Relaxed structures from a DFT study of interstitial H near the interface of SiO2 on the polar faces of 4H-SiC

They can include metastable forms and reference structures, such as a clean host or a free molecule. Learned potentials proposed many of the starting structures, and made any amorphous part.

A periodic cell (C91H9O63Si120, charge +1), relaxed in r2SCAN:
283
Lattice="11.0972 0 0 -0.4268 11.089 0 -0.8096 0.6209 25.9901" pbc="T T T"
C 4.06 4.624 0.487
C 4.931 1.626 0.637
C 3.17 7.616 0.614
C 7.961 1.031 0.724
C 1.884 2.373 0.748
C 0.968 5.291 0.708
C 6.16 6.854 0.683
C 8.277 9.019 0.69
C 2.318 10.551 0.749
C 10.85 0.103 0.753
C 10.011 3.042 0.773
C 7.037 3.876 0.755
C 9.183 6.058 0.802
C 0.184 8.281 0.795
C 5.304 9.808 0.773
Si 2.749 5.84 1.136
Si 3.624 2.888 1.215
Si 6.595 2.165 1.331
Si 5.743 5.116 1.254
Si 7.855 7.314 1.333
Si 4.878 8.076 1.307
Si 1.897 8.81 1.329
Si 7.035 10.313 1.253
Si 4.033 11.035 1.346
Si 1.458 0.651 1.365
Si 0.602 3.569 1.365
Si 8.739 4.308 1.372
Si -0.225 6.576 1.418
Si 9.983 9.492 1.363
Si 9.633 1.356 1.48
C 2.745 5.825 3.102
C 6.593 2.144 3.225
C 3.618 2.888 3.153
C 5.741 5.089 3.164
C 7.877 7.313 3.224
C 4.881 8.055 3.206
C 1.909 8.795 3.228
C 7.033 10.304 3.183
C 4.037 11.027 3.233
C 1.468 0.659 3.252
C 9.599 1.381 3.32
C 0.614 3.599 3.25
C 8.734 4.35 3.251
C -0.221 6.562 3.278
C 10.001 9.514 3.251
Si 4.457 6.3 3.72
Si 6.172 0.424 3.849
Si 3.183 1.169 3.845
Si 5.307 3.375 3.824
Si 2.333 4.108 3.803
Si 7.442 5.589 3.835
Si 1.494 7.06 3.835
Si 6.596 8.566 3.817
Si 3.611 9.303 3.847
Si 0.207 1.885 3.909
Si 8.297 2.626 3.878
Si 10.443 4.835 3.88
Si 9.585 7.799 3.877
Si 0.62 10.019 3.871
Si 8.728 10.745 3.887
H 3.78 7.24 5.517
C 6.168 0.426 5.748
C 5.298 3.407 5.734
C 2.322 4.094 5.724
C 7.428 5.607 5.735
C 4.397 6.334 5.677
C 1.498 7.058 5.746
C 6.616 8.577 5.729
C 3.183 1.167 5.753
C 0.195 1.886 5.787
C 8.292 2.634 5.763
C 10.434 4.847 5.762
C 9.589 7.806 5.763
C 3.622 9.296 5.763
C 0.628 10.022 5.769
C 8.73 10.756 5.772
Si 1.479 0.664 6.404
Si 9.576 1.395 6.387
Si 6.583 2.149 6.378
Si 3.605 2.883 6.389
Si 0.617 3.611 6.383
Si 8.722 4.359 6.372
Si 5.749 5.111 6.377
Si 2.687 5.772 6.415
Si -0.224 6.573 6.373
Si 7.881 7.329 6.368
Si 4.971 8.186 6.448
Si 1.902 8.795 6.401
Si 10.014 9.531 6.4
Si 7.03 10.303 6.4
Si 4.038 11.039 6.395
C 8.725 4.363 8.247
C 5.715 5.127 8.241
C -0.215 6.583 8.248
C 7.862 7.337 8.24
C 1.477 0.671 8.292
C 9.573 1.394 8.258
C 6.575 2.134 8.259
C 3.609 2.887 8.285
C 0.637 3.628 8.26
C 2.753 5.836 8.287
C 4.892 8.069 8.289
C 1.906 8.797 8.283
C 10.011 9.538 8.283
C 7.014 10.287 8.289
C 4.033 11.024 8.289
Si 6.991 3.862 8.845
Si 9.161 6.117 8.838
Si 7.873 0.927 8.926
Si 4.879 1.657 8.95
Si 1.904 2.401 8.934
Si 10.033 3.108 8.86
Si 4.027 4.604 8.933
Si 1.039 5.343 8.928
Si 6.175 6.835 8.911
Si 3.178 7.567 8.929
Si 0.193 8.303 8.913
Si 8.298 9.053 8.915
Si 5.312 9.805 8.947
Si 2.328 10.527 8.927
Si -0.667 11.27 8.917
C 10.046 3.099 10.718
C 6.979 3.856 10.692
C 9.159 6.124 10.684
C 7.874 0.928 10.833
C 1.903 2.413 10.836
C 4.035 4.613 10.832
C 1.047 5.346 10.83
C 6.165 6.833 10.797
C 3.191 7.569 10.827
C 0.19 8.298 10.799
C 8.293 9.05 10.806
C 5.307 9.789 10.839
C 2.324 10.527 10.81
C -0.672 11.278 10.806
C 4.876 1.655 10.874
Si 8.728 4.359 11.119
Si 1.468 0.679 11.424
Si 5.768 5.096 11.409
Si -0.262 6.565 11.416
Si 7.881 7.304 11.409
Si 1.892 8.803 11.434
Si 10.011 9.548 11.413
Si 9.583 1.43 11.469
Si 6.601 2.169 11.466
Si 3.596 2.903 11.516
Si 0.598 3.624 11.473
Si 2.76 5.846 11.472
Si 4.899 8.064 11.482
Si 7.02 10.285 11.459
Si 4.016 11.003 11.496
C 8.733 4.342 12.841
C 1.473 0.681 13.277
C 5.811 5.084 13.284
C -0.29 6.538 13.314
C 7.897 7.275 13.301
C 1.874 8.799 13.305
C 10.013 9.562 13.28
C 7.017 10.284 13.342
C 9.58 1.456 13.443
C 6.615 2.18 13.395
C 0.56 3.629 13.421
C 2.779 5.862 13.373
C 4.915 8.058 13.419
C 4.015 10.984 13.412
C 3.578 2.924 13.473
Si 7.632 5.441 13.819
Si 8.351 2.882 13.902
Si 10.19 4.796 13.871
Si 4.55 6.302 13.943
Si 1.416 7.077 13.915
Si 9.592 7.82 13.87
Si 0.615 10.049 13.904
Si 6.164 0.431 13.982
Si 3.159 1.15 13.979
Si 0.222 1.877 14.011
Si 5.343 3.416 13.981
Si 6.659 8.531 13.984
Si 8.726 10.782 13.95
Si 2.241 4.198 14.06
Si 3.551 9.219 14.051
C 8.714 4.411 15.167
H 1.255 7.152 15.361
O 9.534 7.954 15.499
O 0.668 10.218 15.548
O 6.047 0.435 15.594
O 2.955 1.031 15.608
O 5.506 3.627 15.61
O 4.788 6.165 15.569
O 6.985 8.57 15.614
O 8.731 10.526 15.58
O 0.429 1.665 15.668
O 1.985 4.484 15.672
O 3.321 8.941 15.664
Si 1.53 0.55 16.242
Si 8.483 9.016 16.155
H 8.694 4.451 16.253
Si 5.18 4.915 16.542
H 10.4 1.761 17.115
Si 2.389 5.132 17.115
O 2.434 6.748 17.106
Si 3.075 8.243 17.128
Si 6.217 0.746 17.159
O 7.443 1.784 17.315
O 3.87 4.566 17.422
O 6.27 5.283 17.669
O 8.752 8.967 17.721
O 4.879 1.449 17.761
O 4.54 8.174 17.792
O 1.222 11.509 17.84
O 6.08 10.401 17.871
O 10.006 1.524 17.966
O 2.087 9.109 18.075
O 1.488 4.574 18.336
Si 8.596 2.154 18.388
O 8.718 3.776 18.515
Si 5.575 9.063 18.643
O 8.947 6.484 18.7
Si 8.387 7.987 18.952
Si 1.473 10.326 18.951
O 6.774 8.062 19.055
Si 4.552 2.213 19.159
O 2.989 2.597 19.286
Si 5.881 5.038 19.268
O 5.487 3.482 19.421
Si 8.7 5.078 19.484
O 0.054 10.017 19.649
Si 1.875 3.694 19.658
H 4.829 5.932 19.741
O 8.141 1.456 19.778
O 4.843 9.552 19.984
O 7.229 5.23 20.145
O 0.523 2.986 20.205
O 2.496 10.667 20.182
O 4.962 1.162 20.309
O 9.042 8.585 20.289
O 9.803 4.87 20.641
Si 4.05 10.761 20.678
Si 10.084 9.697 20.818
O 2.427 4.649 20.879
Si 8.66 1.169 21.276
Si -0.523 3.601 21.294
O 9.247 10.992 21.311
O 9.509 2.479 21.731
O 1.048 6.705 21.748
O -0.233 9.038 22.08
O 7.347 0.927 22.216
Si 1.641 5.251 22.167
O 4.514 10.655 22.23
O 0.4 4.224 22.498
Si 0.189 7.643 22.747
Si 5.619 11.513 23.063
O 9.96 6.8 23.194
O 2.526 5.516 23.502
O 5.221 1.559 23.836
O 1.134 7.914 24.046
O 8.822 4.458 24.094
O 4.106 3.693 24.212
O 9.771 2.03 24.312
O 5.084 5.98 24.302
O 3.936 8.173 24.258
O 6.683 8.237 24.267
O 2.394 10.112 24.328
O 8.71 10.369 24.325
O 6.157 10.645 24.308
O -0.001 11.226 24.327
O 2.615 1.581 24.363
Si 9.586 5.874 24.454
Si 3.677 5.171 24.585
Si 4.072 2.198 24.737
Si 2.44 8.554 24.748
Si 5.324 7.507 24.799
Si 7.317 9.663 24.821
Si 1.499 11.312 24.891
Si 9.632 11.62 24.873
Si 8.797 3.116 25.031
O 7.447 2.13 25.318
O -0.099 5.648 25.273
O 8.553 6.765 25.347
H 0.992 3.003 25.643
H 6.265 4.476 25.651
H -0.642 8.857 25.689
H 4.462 10.442 25.669

A periodic cell (C91H9O63Si120, charge +1), relaxed in HSE06:
283
Lattice="11.0972 0 0 -0.4268 11.089 0 -0.8096 0.6209 25.9901" pbc="T T T"
C 4.052 4.63 0.5
C 3.16 7.623 0.626
C 7.959 1.043 0.737
C 4.929 1.632 0.651
C 0.958 5.296 0.719
C 6.148 6.861 0.705
C 8.266 9.028 0.708
C 10.845 0.111 0.774
C 1.881 2.378 0.766
C 10.008 3.048 0.8
C 7.029 3.885 0.779
C 9.177 6.065 0.811
C 0.175 8.288 0.81
C 5.299 9.818 0.784
C 2.312 10.559 0.764
Si 2.739 5.848 1.147
Si 3.622 2.894 1.228
Si 5.731 5.122 1.276
Si 7.846 7.32 1.349
Si 4.868 8.087 1.319
Si 1.888 8.819 1.34
Si 7.029 10.325 1.27
Si 1.453 0.659 1.383
Si 6.592 2.171 1.35
Si 0.6 3.576 1.387
Si 8.733 4.316 1.391
Si -0.233 6.583 1.436
Si 9.974 9.498 1.378
Si 4.027 11.043 1.36
Si 9.629 1.362 1.502
C 2.727 5.836 3.107
C 6.591 2.147 3.239
C 3.614 2.895 3.162
C 5.719 5.102 3.187
C 7.866 7.316 3.24
C 4.865 8.069 3.214
C 1.898 8.805 3.234
C 7.027 10.31 3.194
C 4.03 11.035 3.243
C 1.463 0.665 3.264
C 9.597 1.385 3.338
C 0.614 3.606 3.268
C 8.73 4.354 3.267
C -0.228 6.57 3.293
C 9.992 9.518 3.262
Si 4.417 6.325 3.732
Si 5.304 3.375 3.832
Si 2.336 4.12 3.812
Si 7.433 5.587 3.846
Si 1.489 7.074 3.842
Si 6.584 8.575 3.825
Si 6.166 0.426 3.859
Si 3.177 1.177 3.854
Si 0.206 1.893 3.921
Si 8.295 2.628 3.89
Si 10.441 4.842 3.89
Si 9.575 7.803 3.886
Si 3.596 9.31 3.854
Si 0.61 10.026 3.879
Si 8.721 10.748 3.899
H 5.525 6.734 5.55
C 5.309 3.346 5.738
C 2.365 4.145 5.73
C 7.429 5.585 5.749
C 4.495 6.338 5.68
C 1.513 7.076 5.743
C 6.574 8.563 5.742
C 6.167 0.409 5.753
C 3.174 1.177 5.757
C 0.205 1.903 5.795
C 8.297 2.629 5.771
C 10.445 4.851 5.769
C 9.583 7.804 5.77
C 3.583 9.329 5.755
C 0.612 10.03 5.774
C 8.722 10.754 5.78
Si 1.476 0.669 6.407
Si 9.582 1.396 6.388
Si 6.595 2.118 6.383
Si 3.607 2.885 6.393
Si 0.644 3.634 6.383
Si 8.735 4.354 6.376
Si 5.763 5.004 6.401
Si 2.746 5.848 6.406
Si -0.214 6.576 6.373
Si 7.87 7.324 6.375
Si 4.858 8.198 6.434
Si 1.891 8.809 6.396
Si 10.005 9.532 6.403
Si 7.02 10.285 6.403
Si 4.03 11.05 6.396
C 8.733 4.358 8.248
C -0.208 6.585 8.243
C 7.862 7.334 8.239
C 1.478 0.672 8.292
C 9.579 1.393 8.256
C 6.582 2.124 8.26
C 3.613 2.886 8.285
C 0.65 3.633 8.255
C 5.724 5.106 8.251
C 2.774 5.85 8.277
C 4.881 8.072 8.281
C 1.905 8.802 8.28
C 10.009 9.537 8.282
C 7.014 10.282 8.289
C 4.033 11.026 8.288
Si 7.002 3.849 8.848
Si 9.166 6.115 8.829
Si 7.879 0.92 8.924
Si 1.909 2.401 8.931
Si 10.044 3.106 8.853
Si 4.032 4.602 8.932
Si 1.052 5.348 8.915
Si 6.17 6.832 8.895
Si 3.179 7.576 8.934
Si 0.195 8.305 8.908
Si 8.298 9.05 8.911
Si 5.311 9.803 8.941
Si 2.329 10.529 8.923
Si -0.664 11.268 8.914
Si 4.883 1.655 8.95
C 10.055 3.095 10.708
C 6.984 3.849 10.688
C 9.164 6.123 10.671
C 7.879 0.925 10.827
C 1.909 2.412 10.829
C 4.038 4.611 10.825
C 1.056 5.346 10.816
C 6.164 6.832 10.781
C 3.192 7.571 10.824
C 0.194 8.297 10.79
C 8.294 9.047 10.797
C 5.309 9.788 10.831
C 2.328 10.527 10.804
C -0.668 11.276 10.798
C 4.88 1.653 10.87
Si 8.736 4.356 11.097
Si 1.471 0.678 11.413
Si 5.772 5.094 11.395
Si -0.256 6.563 11.401
Si 7.883 7.3 11.392
Si 1.894 8.803 11.426
Si 10.014 9.545 11.4
Si 7.022 10.283 11.448
Si 9.589 1.428 11.461
Si 6.607 2.165 11.46
Si 3.6 2.902 11.509
Si 0.605 3.623 11.462
Si 2.765 5.845 11.462
Si 4.901 8.063 11.472
Si 4.02 11.002 11.49
C 8.74 4.338 12.816
C 1.476 0.68 13.264
C 5.818 5.082 13.267
C -0.285 6.532 13.295
C 7.901 7.269 13.28
C 1.877 8.798 13.293
C 10.016 9.559 13.263
C 7.02 10.282 13.329
C 9.583 1.454 13.43
C 6.621 2.179 13.383
C 0.564 3.628 13.406
C 2.784 5.861 13.358
C 4.919 8.056 13.405
C 4.019 10.981 13.405
C 3.582 2.923 13.462
Si 10.194 4.793 13.847
Si 7.639 5.436 13.794
Si 9.596 7.815 13.846
Si 8.357 2.882 13.878
Si 4.556 6.299 13.925
Si 1.42 7.073 13.897
Si 0.617 10.048 13.886
Si 8.73 10.775 13.933
Si 6.169 0.431 13.972
Si 3.16 1.148 13.966
Si 0.225 1.874 13.995
Si 5.349 3.416 13.964
Si 2.244 4.198 14.045
Si 6.665 8.527 13.963
Si 3.554 9.215 14.039
C 8.72 4.408 15.133
H 1.258 7.143 15.344
O 4.795 6.162 15.548
O 9.539 7.943 15.473
O 0.668 10.217 15.526
O 6.058 0.445 15.584
O 2.949 1.028 15.592
O 5.513 3.633 15.589
O 6.994 8.56 15.588
O 3.322 8.935 15.65
O 8.736 10.51 15.559
O 0.428 1.66 15.65
O 1.983 4.488 15.654
Si 8.488 9.001 16.128
Si 1.526 0.545 16.222
H 8.702 4.449 16.218
Si 5.18 4.915 16.522
H 10.397 1.777 17.098
Si 2.391 5.136 17.094
O 2.435 6.75 17.082
Si 3.069 8.245 17.115
Si 6.215 0.749 17.15
O 7.447 1.773 17.321
O 3.87 4.569 17.396
O 4.883 1.462 17.746
O 6.262 5.278 17.656
O 8.75 8.943 17.692
O 4.525 8.189 17.795
O 1.218 11.493 17.819
O 6.061 10.404 17.861
O 10.011 1.547 17.952
O 2.07 9.098 18.058
O 1.497 4.588 18.323
Si 8.6 2.159 18.385
O 8.706 3.78 18.505
Si 5.569 9.069 18.64
O 8.94 6.478 18.707
Si 8.382 7.984 18.936
Si 1.47 10.318 18.937
O 6.772 8.071 19.04
Si 4.544 2.218 19.143
O 2.982 2.606 19.271
Si 5.868 5.038 19.252
O 5.471 3.487 19.415
Si 8.686 5.072 19.482
Si 1.877 3.708 19.645
H 4.819 5.937 19.723
O 0.061 10.019 19.654
O 8.164 1.463 19.779
O 4.857 9.558 19.99
O 7.213 5.227 20.133
O 0.524 3.005 20.186
O 2.503 10.655 20.157
O 4.949 1.165 20.289
O 9.041 8.591 20.264
O 9.778 4.849 20.644
Si 4.05 10.765 20.667
Si 10.083 9.689 20.811
O 2.428 4.657 20.869
Si 8.669 1.164 21.276
Si -0.52 3.595 21.286
O 9.24 10.976 21.31
O 9.538 2.458 21.737
O 1.049 6.697 21.76
O -0.246 9.016 22.071
O 7.348 0.935 22.208
Si 1.647 5.244 22.165
O 4.512 10.678 22.22
O 0.407 4.217 22.484
Si 0.188 7.635 22.755
Si 5.621 11.525 23.057
O 9.965 6.793 23.218
O 2.528 5.495 23.503
O 5.223 1.563 23.843
O 1.137 7.918 24.046
O 8.816 4.463 24.128
O 4.12 3.698 24.236
O 9.755 2.034 24.338
O 5.072 5.993 24.322
O 3.928 8.185 24.281
O 6.673 8.245 24.298
O 2.378 10.119 24.345
O 6.159 10.651 24.297
O -0.006 11.249 24.349
O 2.621 1.586 24.381
O 8.707 10.376 24.358
Si 9.581 5.877 24.48
Si 3.674 5.172 24.597
Si 4.078 2.201 24.75
Si 5.312 7.516 24.822
Si 2.431 8.564 24.761
Si 7.308 9.674 24.838
Si 1.494 11.324 24.909
Si 9.626 11.63 24.898
Si 8.791 3.121 25.061
O -0.111 5.657 25.304
O 7.444 2.14 25.355
O 8.552 6.767 25.372
H 0.987 3.007 25.662
H 6.254 4.489 25.675
H -0.654 8.863 25.706
H 4.462 10.453 25.681

A periodic cell (C91H9O63Si120, charge +1), relaxed in HSE06:
283
Lattice="11.0972 0 0 -0.4268 11.089 0 -0.8096 0.6209 25.9901" pbc="T T T"
C 4.061 4.626 0.499
C 3.17 7.618 0.628
C 7.967 1.041 0.736
C 4.937 1.628 0.652
C 0.969 5.292 0.719
C 6.159 6.857 0.7
C 8.276 9.026 0.705
C 10.854 0.108 0.774
C 1.889 2.374 0.766
C 10.015 3.045 0.797
C 7.039 3.88 0.772
C 9.187 6.062 0.807
C 0.186 8.285 0.813
C 5.309 9.813 0.784
C 2.321 10.554 0.767
Si 3.63 2.89 1.228
Si 2.75 5.842 1.152
Si 6.599 2.169 1.349
Si 5.743 5.118 1.267
Si 7.857 7.317 1.343
Si 4.88 8.081 1.318
Si 1.9 8.813 1.345
Si 7.039 10.322 1.268
Si 1.461 0.655 1.384
Si 0.607 3.572 1.384
Si 8.741 4.313 1.388
Si -0.223 6.578 1.434
Si 9.984 9.495 1.377
Si 4.037 11.039 1.36
Si 9.636 1.359 1.5
C 2.75 5.828 3.113
C 6.596 2.147 3.239
C 3.622 2.89 3.162
C 5.743 5.093 3.175
C 7.88 7.315 3.232
C 4.884 8.061 3.214
C 1.912 8.797 3.24
C 7.037 10.309 3.192
C 4.04 11.03 3.244
C 1.471 0.661 3.266
C 9.603 1.384 3.336
C 0.618 3.602 3.265
C 8.737 4.353 3.264
C -0.218 6.564 3.291
C 10.003 9.516 3.262
Si 4.463 6.309 3.729
Si 5.31 3.378 3.832
Si 2.338 4.111 3.811
Si 7.444 5.592 3.842
Si 1.498 7.062 3.842
Si 6.601 8.57 3.821
Si 6.175 0.426 3.858
Si 3.186 1.171 3.854
Si 0.211 1.888 3.92
Si 8.3 2.629 3.887
Si 10.446 4.837 3.889
Si 9.587 7.801 3.884
Si 3.614 9.305 3.856
Si 0.622 10.02 3.879
Si 8.73 10.747 3.897
H 3.711 7.206 5.531
C 5.299 3.407 5.739
C 2.328 4.094 5.728
C 7.425 5.609 5.739
C 4.405 6.354 5.681
C 6.62 8.579 5.729
C 6.17 0.426 5.753
C 3.186 1.167 5.758
C 0.198 1.887 5.794
C 8.293 2.635 5.768
C 10.436 4.847 5.768
C 1.503 7.057 5.75
C 9.592 7.806 5.767
C 3.625 9.296 5.767
C 0.63 10.022 5.774
C 8.732 10.756 5.778
Si 1.482 0.664 6.406
Si 9.578 1.396 6.387
Si 6.585 2.148 6.379
Si 3.608 2.881 6.392
Si 0.62 3.612 6.384
Si 8.722 4.361 6.373
Si 5.746 5.109 6.379
Si 2.687 5.767 6.423
Si -0.221 6.574 6.373
Si 7.881 7.331 6.366
Si 4.971 8.173 6.436
Si 1.906 8.797 6.403
Si 10.016 9.531 6.401
Si 7.031 10.302 6.401
Si 4.041 11.037 6.396
C 8.727 4.363 8.245
C 5.715 5.127 8.238
C -0.21 6.583 8.245
C 7.864 7.337 8.236
C 1.48 0.67 8.291
C 9.575 1.393 8.255
C 6.577 2.133 8.256
C 3.612 2.886 8.284
C 0.641 3.628 8.257
C 2.757 5.835 8.288
C 4.895 8.068 8.282
C 1.91 8.797 8.281
C 10.014 9.537 8.281
C 7.016 10.286 8.287
C 4.036 11.023 8.287
Si 6.992 3.861 8.836
Si 9.164 6.118 8.829
Si 7.875 0.926 8.921
Si 4.882 1.655 8.947
Si 1.907 2.4 8.93
Si 10.036 3.106 8.852
Si 4.03 4.601 8.93
Si 1.041 5.342 8.924
Si 6.176 6.835 8.904
Si 3.184 7.568 8.923
Si 0.196 8.302 8.907
Si 8.3 9.052 8.909
Si 5.314 9.802 8.94
Si 2.332 10.526 8.922
Si -0.664 11.269 8.912
C 10.051 3.096 10.707
C 6.979 3.853 10.68
C 9.163 6.124 10.67
C 7.877 0.927 10.824
C 1.907 2.412 10.828
C 4.038 4.61 10.824
C 1.05 5.343 10.821
C 6.167 6.833 10.787
C 3.195 7.568 10.818
C 0.194 8.296 10.79
C 8.295 9.049 10.796
C 5.309 9.788 10.83
C 2.328 10.526 10.803
C -0.669 11.277 10.797
C 4.878 1.653 10.867
Si 8.731 4.357 11.094
Si 1.471 0.677 11.411
Si 5.771 5.095 11.395
Si -0.259 6.563 11.403
Si 7.885 7.302 11.394
Si 1.896 8.801 11.422
Si 10.014 9.546 11.399
Si 7.022 10.284 11.446
Si 9.586 1.429 11.459
Si 6.604 2.168 11.455
Si 3.599 2.902 11.507
Si 0.601 3.621 11.463
Si 2.764 5.844 11.46
Si 4.902 8.063 11.472
Si 4.02 11.002 11.488
C 8.737 4.339 12.814
C 1.475 0.679 13.262
C 5.817 5.083 13.267
C -0.286 6.532 13.296
C 7.901 7.27 13.281
C 1.878 8.796 13.29
C 10.016 9.559 13.262
C 7.02 10.282 13.327
C 9.582 1.454 13.427
C 6.619 2.18 13.379
C 0.561 3.626 13.406
C 2.784 5.86 13.356
C 4.919 8.056 13.403
C 4.018 10.981 13.403
C 3.581 2.923 13.46
Si 10.192 4.792 13.845
Si 7.638 5.437 13.793
Si 9.596 7.816 13.847
Si 8.355 2.882 13.875
Si 4.555 6.299 13.924
Si 1.42 7.073 13.896
Si 0.617 10.047 13.884
Si 8.729 10.775 13.931
Si 6.168 0.432 13.969
Si 3.159 1.148 13.964
Si 0.224 1.873 13.994
Si 5.348 3.416 13.963
Si 2.243 4.198 14.043
Si 6.665 8.528 13.962
Si 3.554 9.215 14.037
C 8.719 4.408 15.131
H 1.26 7.144 15.342
O 4.795 6.162 15.547
O 9.54 7.945 15.473
O 0.669 10.216 15.524
O 6.06 0.447 15.581
O 2.949 1.028 15.59
O 0.427 1.657 15.649
O 5.512 3.632 15.588
O 6.994 8.562 15.587
O 3.322 8.935 15.648
O 8.736 10.511 15.557
O 1.983 4.489 15.653
Si 8.488 9.003 16.128
Si 1.526 0.543 16.221
H 8.702 4.448 16.215
Si 5.18 4.914 16.521
Si 6.216 0.749 17.148
H 10.397 1.775 17.095
Si 2.391 5.136 17.093
O 2.436 6.75 17.08
Si 3.071 8.245 17.113
O 7.448 1.773 17.321
O 3.87 4.569 17.395
O 4.884 1.461 17.744
O 6.263 5.277 17.654
O 8.75 8.945 17.692
O 4.527 8.188 17.792
O 1.219 11.492 17.818
O 10.013 1.546 17.949
O 6.062 10.403 17.857
O 2.073 9.097 18.057
O 1.498 4.588 18.321
Si 8.602 2.158 18.384
O 8.708 3.78 18.504
Si 5.571 9.069 18.638
O 8.941 6.479 18.706
Si 8.384 7.985 18.936
Si 1.472 10.318 18.936
O 6.774 8.071 19.039
Si 4.545 2.217 19.141
Si 5.87 5.038 19.25
O 2.984 2.604 19.268
O 5.471 3.486 19.412
Si 8.688 5.072 19.481
Si 1.879 3.707 19.643
H 4.821 5.938 19.721
O 0.063 10.017 19.653
O 8.168 1.462 19.779
O 4.859 9.558 19.986
O 7.214 5.227 20.13
O 0.525 3.005 20.184
O 2.505 10.656 20.156
O 4.95 1.165 20.287
O 9.043 8.591 20.264
O 9.78 4.849 20.643
Si 4.053 10.765 20.665
Si 10.086 9.688 20.811
O 2.432 4.655 20.866
Si 8.674 1.163 21.275
Si -0.517 3.596 21.285
O 9.245 10.976 21.31
O 9.541 2.458 21.736
O 1.058 6.698 21.759
O -0.241 9.014 22.07
O 7.352 0.933 22.207
Si 1.653 5.243 22.163
O 4.516 10.678 22.218
O 0.411 4.218 22.482
Si 0.196 7.634 22.754
Si 5.626 11.522 23.056
O 9.976 6.789 23.217
O 2.535 5.492 23.501
O 5.23 1.559 23.844
O 1.145 7.917 24.046
O 8.826 4.46 24.126
O 4.126 3.694 24.235
O 9.764 2.031 24.337
O 5.079 5.989 24.319
O 3.936 8.181 24.279
O 6.683 8.241 24.295
O 2.387 10.115 24.348
O 6.166 10.646 24.294
O 2.627 1.582 24.383
O 8.715 10.374 24.355
O 0.002 11.243 24.351
Si 9.593 5.873 24.479
Si 3.681 5.168 24.595
Si 4.084 2.197 24.751
Si 5.321 7.512 24.818
Si 2.439 8.559 24.762
Si 7.317 9.672 24.835
Si 1.502 11.319 24.911
Si 9.635 11.626 24.898
Si 8.799 3.118 25.059
O -0.099 5.654 25.304
O 7.451 2.136 25.354
O 8.564 6.764 25.369
H 0.996 3.002 25.662
H 6.265 4.48 25.669
H -0.639 8.862 25.708
H 4.471 10.448 25.681
